Relaxed crystal structures

NbCrB4 (P6/mmm), no spin, relaxed in r2SCAN:
{"group": "P6/mmm", "cell": {"a": 3.05, "c": 6.188}, "sites": [["Cr", "1a", 0, 0, 0], ["Nb", "1b", 0, 0, 0.5], ["B", "4h", "1/3", "2/3", 0.232]]}

NbCrB4 (Cmmm), relaxed in r2SCAN:
{"group": "Cmmm", "cell": {"a": 7.136, "b": 9.079, "c": 3.178}, "sites": [["Nb", "4i", 0, 0.3002, 0], ["Cr", "4g", 0.1775, 0, 0], ["B", "4j", 0, 0.0954, 0.5], ["B", "4h", 0.3824, 0, 0.5], ["B", "8q", 0.2264, 0.1604, 0.5]]}

NbVSi4 (P6422), relaxed in r2SCAN:
{"group": "P6_422", "cell": {"a": 4.68, "c": 12.921}, "sites": [["V", "3c", 0.5, 0, 0], ["Nb", "3d", 0.5, 0, 0.5], ["Si", "6i", 0.1561, 0.3122, 0], ["Si", "6j", 0.1639, 0.3278, 0.5]]}

NbVB4 (Immm), no spin, relaxed in r2SCAN:
{"group": "Immm", "cell": {"a": 3.047, "b": 5.285, "c": 6.386}, "sites": [["V", "2a", 0, 0, 0], ["Nb", "2c", 0.5, 0.5, 0], ["B", "8l", 0, 0.3338, 0.2534]]}
